Relaxed point defects in Cu2ZnSiTe3S (Cm)

Each is one defect in a periodic cell, named by the atoms that it adds and removes. Nearby atoms may have rearranged, and its site needn't be the most stable one. Unless it was free, the lattice is the bulk crystal's, which may come from another functional.

One Si vacancy (Cu16S8Si7Te24Zn8, net moment 0.7 μB), relaxed in r2SCAN:
63
Lattice="-8.1501 -8.2361 0.0008 -8.1501 8.2361 0.0008 24.2813 0 -11.5242" pbc="T T T"
Cu 16.201 -6.438 -11.511
Cu 12.067 -2.29 -11.509
Cu 16.13 -1.862 -11.517
Cu 16.129 1.858 -11.517
Cu 12.066 2.286 -11.509
Cu 16.202 6.433 -11.511
Cu 20.185 -2.204 -11.443
Cu 20.185 2.2 -11.444
Te 16.288 -4.132 -10.308
Te 12.214 -0.002 -10.309
Te 16.288 4.128 -10.308
S 12.005 -4.131 -10.157
S 7.997 -0.002 -10.238
S 16.061 -0.002 -10.194
Te 20.396 -0.001 -10.194
S 12.005 4.127 -10.156
Zn 9.845 -0.002 -8.971
Zn 18.135 -0.002 -8.974
Si 14.314 -0.002 -8.87
Zn 14.038 -4.25 -8.759
Si 10.241 -4.122 -8.847
Si 10.241 4.118 -8.846
Zn 14.038 4.245 -8.759
Te 5.997 -1.815 -7.388
Te 5.997 1.809 -7.39
Te 6.031 -6.226 -7.31
Te 1.962 -2.103 -7.294
Te 10.072 -2.105 -7.307
Te 1.962 2.1 -7.294
Te 10.071 2.1 -7.306
Te 6.031 6.222 -7.31
Cu 3.978 -6.407 -5.786
Cu -0.084 -2.277 -5.764
Cu 7.947 -2.3 -5.843
Cu 4.057 -1.863 -5.791
Cu 4.058 1.858 -5.791
Cu -0.084 2.272 -5.765
Cu 7.946 2.295 -5.843
Cu 3.978 6.402 -5.786
Te 4.147 -4.131 -4.577
Te 8.224 -0.003 -4.593
Te 4.147 4.126 -4.577
Te 0.061 -0.002 -4.545
S -0.162 -4.131 -4.431
S -4.21 -0.002 -4.414
S 3.927 -0.002 -4.432
S -0.161 4.126 -4.43
Si -1.909 -4.103 -3.085
Zn 1.878 -4.142 -3.122
Si -5.981 -0.002 -3.097
Si 2.182 -0.002 -3.095
Zn 5.963 -0.002 -3.123
Si -1.909 4.098 -3.086
Zn 1.879 4.137 -3.121
Zn -2.192 -0.002 -3.045
Te -6.084 -6.213 -1.56
Te -6.083 6.209 -1.561
Te -10.183 -2.122 -1.536
Te -2.028 -2.124 -1.481
Te -6.097 -1.995 -1.518
Te -6.097 1.991 -1.519
Te -10.184 2.118 -1.535
Te -2.028 2.12 -1.481

Al in place of one Si atom (AlCu12S6Si5Te18Zn6, charge +1), loosely relaxed in r2SCAN:
48
Lattice="3.9906 -8.2361 -5.7614 4.1595 -8.2361 5.7606 -8.1501 -8.2361 0.0008" pbc="T T T"
S 2.831 -9.336 -4.539
S 1.213 -10.724 -4.249
Si -1.697 -12.318 -3.381
Al 1.558 -8.496 -2.91
Zn 2.427 -12.179 -2.831
Zn -1.172 -16.433 -2.322
Te 1.906 -14.461 -1.686
Te -2.247 -14.246 -1.682
Te -2.173 -18.648 -1.556
Te 6.002 -14.406 -1.567
Te -2.033 -10.392 -1.623
Te 2.095 -6.301 -1.625
Te 2.028 -18.461 -1.534
Te -6.042 -10.26 -1.515
Te -2.011 -6.079 -1.463
Te 2.061 -10.288 -1.066
Cu -0.083 -22.274 -0.332
Cu -0.002 -2.309 -0.3
Cu 4.123 -18.384 -0.21
Cu -0.21 -14.823 -0.245
Cu 3.888 -14.036 -0.159
Cu -0.117 -18.208 -0.088
Cu 0.094 -6.555 -0.077
Cu -4.156 -14.133 0.02
Cu -4.016 -10.566 0.003
Cu -4.02 -6.131 -0.008
Cu -0.173 -10.291 0.078
Cu 4.147 -10.454 0.283
Te 0.046 -12.608 1.148
Te -3.878 -16.374 1.209
Te 3.717 -16.189 1.176
Te -3.83 -8.302 1.231
Te 0.34 -4.351 1.182
Te 0.095 -20.436 1.258
S -0.006 -8.368 1.277
S -0.198 -16.448 1.382
S -4.006 -12.361 1.403
S 4.031 -12.402 1.37
Si 2.179 -12.472 2.544
Zn 1.988 -8.205 2.528
Si -1.709 -8.259 2.596
Si -5.783 -12.392 2.657
Zn -2.027 -12.419 2.737
Zn 6.001 -12.4 2.712
Si -1.885 -16.439 2.75
Zn 1.701 -16.442 2.757
Te 2.136 -10.4 3.93
Te -1.923 -14.478 4.371

Al in place of one Si atom (AlCu12S6Si5Te18Zn6, atomic moments summing to 0.8 μB), loosely relaxed in r2SCAN:
48
Lattice="3.9906 -8.2361 -5.7614 4.1595 -8.2361 5.7606 -8.1501 -8.2361 0.0008" pbc="T T T"
S 2.828 -9.361 -4.536
S 1.204 -10.747 -4.264
Si -1.646 -12.364 -3.437
Al 1.567 -8.507 -2.91
Zn 2.41 -12.17 -2.83
Zn -1.109 -16.444 -2.278
Te 1.908 -14.454 -1.676
Te -2.243 -14.255 -1.712
Te -2.204 -18.652 -1.575
Te 5.996 -14.409 -1.566
Te -2.017 -10.429 -1.643
Te 2.085 -6.306 -1.623
Te 2.011 -18.461 -1.547
Te -6.04 -10.242 -1.505
Te -2.035 -6.084 -1.436
Te 2.07 -10.278 -1.06
Cu -0.082 -22.252 -0.358
Cu -0.004 -2.305 -0.307
Cu 4.109 -18.35 -0.221
Cu -0.214 -14.81 -0.237
Cu -0.144 -18.201 -0.113
Cu 3.894 -14.026 -0.143
Cu 0.093 -6.567 -0.079
Cu -4.14 -14.121 -0.002
Cu -3.985 -10.577 -0.007
Cu -4.045 -6.087 0.041
Cu -0.167 -10.291 0.074
Cu 4.153 -10.442 0.307
Te 0.09 -20.427 1.249
Te -3.869 -16.355 1.217
Te 3.728 -16.172 1.196
Te 0.038 -12.606 1.157
Te -3.83 -8.297 1.224
Te 0.324 -4.358 1.174
S -0.013 -8.37 1.284
S -0.188 -16.45 1.381
S -4.02 -12.364 1.402
S 4.019 -12.389 1.389
Zn 1.998 -8.214 2.526
Si 2.168 -12.476 2.56
Si -5.8 -12.404 2.648
Si -1.711 -8.252 2.601
Si -1.873 -16.443 2.748
Zn -2.041 -12.422 2.737
Zn 6.015 -12.398 2.714
Zn 1.716 -16.465 2.771
Te 2.121 -10.405 3.926
Te -1.917 -14.481 4.368

One Zn vacancy (Cu16S8Si8Te24Zn7), relaxed in r2SCAN:
63
Lattice="-8.1501 -8.2361 0.0008 -8.1501 8.2361 0.0008 24.2813 0 -11.5242" pbc="T T T"
Cu 16.097 -6.405 -11.491
Cu 20.197 -2.288 -11.52
Cu 12.055 -2.227 -11.456
Cu 12.055 2.227 -11.456
Cu 20.197 2.288 -11.52
Cu 16.097 6.405 -11.491
Te 16.299 -4.115 -10.3
Te 20.311 0 -10.326
Te 16.299 4.115 -10.3
S 11.991 -4.117 -10.157
S 7.861 0 -10.178
Te 12.205 0 -10.192
S 16.134 0 -10.188
S 11.991 4.117 -10.157
Si 6.163 0 -8.926
Si 14.336 0 -8.922
Si 10.245 -4.064 -8.796
Zn 14.025 -4.115 -8.847
Zn 18.105 0 -8.85
Si 10.245 4.064 -8.796
Zn 14.025 4.115 -8.847
Te 10.115 -1.983 -7.432
Te 10.115 1.983 -7.432
Te 6.036 -6.255 -7.298
Te 1.962 -2.116 -7.285
Te 6.048 -1.982 -7.306
Te 6.048 1.982 -7.306
Te 1.962 2.116 -7.285
Te 6.036 6.255 -7.298
Cu 3.928 -6.391 -5.815
Cu -0.084 -2.28 -5.764
Cu 8.16 -2.288 -5.832
Cu 4.008 -1.83 -5.769
Cu 4.008 1.83 -5.769
Cu -0.084 2.28 -5.764
Cu 8.16 2.288 -5.832
Cu 3.928 6.391 -5.815
Te 4.147 -4.123 -4.58
Te 8.216 0 -4.575
Te 4.147 4.123 -4.58
Te 0.075 0 -4.542
S -0.136 -4.131 -4.43
S -4.226 0 -4.434
S 3.937 0 -4.398
S -0.136 4.131 -4.43
Si -1.9 -4.135 -3.102
Zn 1.888 -4.096 -3.101
Si -5.982 0 -3.112
Zn -2.205 0 -3.09
Si 2.178 0 -3.067
Zn 5.976 0 -3.075
Si -1.9 4.135 -3.102
Zn 1.888 4.096 -3.101
Te -6.115 -6.242 -1.497
Te -10.202 -2.117 -1.504
Te -2.04 -2.133 -1.538
Te -6.112 -2.004 -1.548
Te -6.112 2.004 -1.548
Te -10.202 2.117 -1.504
Te -2.04 2.133 -1.538
Te -6.115 6.242 -1.497
Cu -8.14 -1.849 0.002
Cu -8.14 1.849 0.002

One interstitial H atom (Cu12HS6Si6Te18Zn6, charge +1), loosely relaxed in r2SCAN:
49
Lattice="3.9906 -8.2361 -5.7614 4.1595 -8.2361 5.7606 -8.1501 -8.2361 0.0008" pbc="T T T"
S -0.135 -12.36 -4.427
S 3.951 -8.232 -4.436
Zn -2.177 -16.475 -3.102
Si -1.898 -12.372 -3.121
Zn 1.886 -12.362 -3.111
Si 2.181 -8.253 -3.121
Te -2.025 -18.596 -1.556
Te 2.068 -18.461 -1.556
Te 2.064 -14.482 -1.557
Te -2.036 -14.348 -1.552
Te 6.113 -14.341 -1.556
Te -2.067 -10.361 -1.565
Te -5.973 -10.257 -1.641
Te 2.03 -10.235 -1.561
Te 2.062 -6.269 -1.556
Te -2.029 -6.106 -1.554
Cu -0.007 -22.881 -0.041
Cu 4.054 -18.738 0.027
Cu 0.005 -18.308 -0.042
Cu 0.005 -14.616 -0.04
Cu -4.081 -14.198 -0.023
Cu 4.069 -14.181 -0.014
Cu 4.065 -10.514 -0.048
Cu -0.033 -10.074 -0.04
Cu 0.004 -6.414 -0.043
Cu -4.078 -5.948 -0.03
Cu -0.099 -1.878 0.049
Cu -4.017 -10.506 0.086
Te 0.176 -20.606 1.144
Te -3.914 -16.49 1.17
Te 4.236 -16.464 1.186
Te 0.162 -12.355 1.174
Te -3.91 -8.22 1.196
Te 0.169 -4.149 1.174
S -0.027 -16.462 1.294
S -4.113 -12.376 1.342
S 4.036 -12.338 1.321
S -0.044 -8.242 1.313
Zn 1.978 -16.46 2.647
Si -1.786 -16.412 2.574
Zn 6.071 -12.461 2.574
Si 2.272 -12.374 2.627
Si -1.791 -8.235 2.645
Zn 1.964 -8.202 2.63
Si -5.873 -12.35 2.653
Zn -2.09 -12.354 2.662
Te -1.937 -14.495 4.207
Te 2.085 -10.357 4.185
H 4.532 -10.062 4.26

One interstitial H atom (Cu12HS6Si6Te18Zn6, charge -1), loosely relaxed in r2SCAN:
49
Lattice="3.9906 -8.2361 -5.7614 4.1595 -8.2361 5.7606 -8.1501 -8.2361 0.0008" pbc="T T T"
S -0.142 -12.408 -4.412
S 3.947 -8.253 -4.446
Zn -2.086 -16.484 -3.193
Si -1.899 -12.381 -3.1
Zn 1.878 -12.377 -3.109
Si 2.185 -8.249 -3.148
H 3.979 -16.497 -1.935
Te -2.065 -18.597 -1.563
Te -2.073 -14.373 -1.553
Te -2.066 -10.381 -1.559
Te 2.044 -10.237 -1.584
Te 2.048 -6.262 -1.577
Te -2.075 -6.133 -1.559
Te 1.991 -18.566 -1.486
Te 1.991 -14.414 -1.483
Te 6.099 -14.344 -1.545
Te -6.081 -10.235 -1.522
Cu -0.012 -10.114 -0.092
Cu -0.015 -6.378 -0.093
Cu -0.015 -22.882 -0.03
Cu 4.029 -18.82 0.001
Cu -0.076 -18.337 0.003
Cu -0.078 -14.627 0.016
Cu -4.106 -14.212 -0.003
Cu 4.023 -14.141 -0.002
Cu 4.05 -10.505 -0.008
Cu -0.012 -1.861 -0.03
Cu -4.075 -10.446 0.081
Cu -4.094 -6.078 0.073
Te 0.146 -20.617 1.194
Te -3.914 -16.488 1.213
Te 4.225 -16.489 1.164
Te 0.13 -12.351 1.195
S 0.047 -8.245 1.181
Te 0.152 -4.148 1.182
S -0.068 -16.488 1.338
S -4.147 -12.367 1.333
Te -3.768 -8.263 1.344
S 4.024 -12.33 1.362
Zn 1.977 -16.492 2.641
Zn 1.918 -8.257 2.644
Si -1.813 -16.491 2.666
Si -5.894 -12.363 2.662
Zn -2.134 -12.39 2.669
Si 2.25 -12.373 2.659
Zn 6.048 -12.347 2.674
Si -1.226 -8.254 2.997
Te -1.929 -14.507 4.233
Te 2.114 -10.397 4.222

One interstitial H atom (Cu12HS6Si6Te18Zn6, atomic moments summing to 0.6 μB), loosely relaxed in r2SCAN:
49
Lattice="3.9906 -8.2361 -5.7614 4.1595 -8.2361 5.7606 -8.1501 -8.2361 0.0008" pbc="T T T"
S -0.169 -12.366 -4.419
S 3.979 -8.265 -4.441
Zn -2.184 -16.473 -3.066
Si -1.926 -12.371 -3.106
Zn 1.876 -12.373 -3.144
Si 2.206 -8.283 -3.134
Te 2.059 -18.479 -1.582
Te 2.075 -14.478 -1.586
Te -5.929 -10.367 -1.571
Te -2.069 -10.357 -1.557
Te 2.015 -10.268 -1.585
Te 2.05 -6.287 -1.588
Te -2.031 -18.596 -1.511
Te -2.043 -14.334 -1.518
Te 6.111 -14.34 -1.528
Te -2.029 -6.091 -1.544
Cu 0.041 -14.583 -0.064
Cu -4.114 -5.931 -0.06
Cu 0.015 -22.893 -0.025
Cu 4.034 -18.751 0.019
Cu 0.036 -18.303 -0.033
Cu -4.114 -14.194 -0.018
Cu 4.06 -14.176 -0.008
Cu 4.029 -10.476 -0.028
Cu -0.033 -10.075 -0.04
Cu 0.007 -6.415 -0.044
Cu -0.008 -1.904 -0.025
Cu -3.987 -10.505 0.148
Te 0.157 -20.607 1.16
Te 4.267 -16.473 1.176
S 0.153 -16.428 1.234
Te 0.155 -12.349 1.178
Te -3.944 -8.199 1.199
Te 4.068 -8.229 1.186
Te 0.169 -4.153 1.184
S 4.001 -12.329 1.321
S -0.089 -8.244 1.312
S -4.123 -12.387 1.373
Si -1.725 -16.489 2.471
Zn 2.036 -16.44 2.633
Zn 6.022 -12.462 2.585
Si 2.25 -12.357 2.641
Si -1.829 -8.244 2.641
Zn 1.893 -8.207 2.634
Si -5.884 -12.351 2.683
Zn -2.09 -12.401 2.681
Te -1.946 -14.54 4.175
Te 2.077 -10.366 4.212
H 4.675 -9.803 4.227
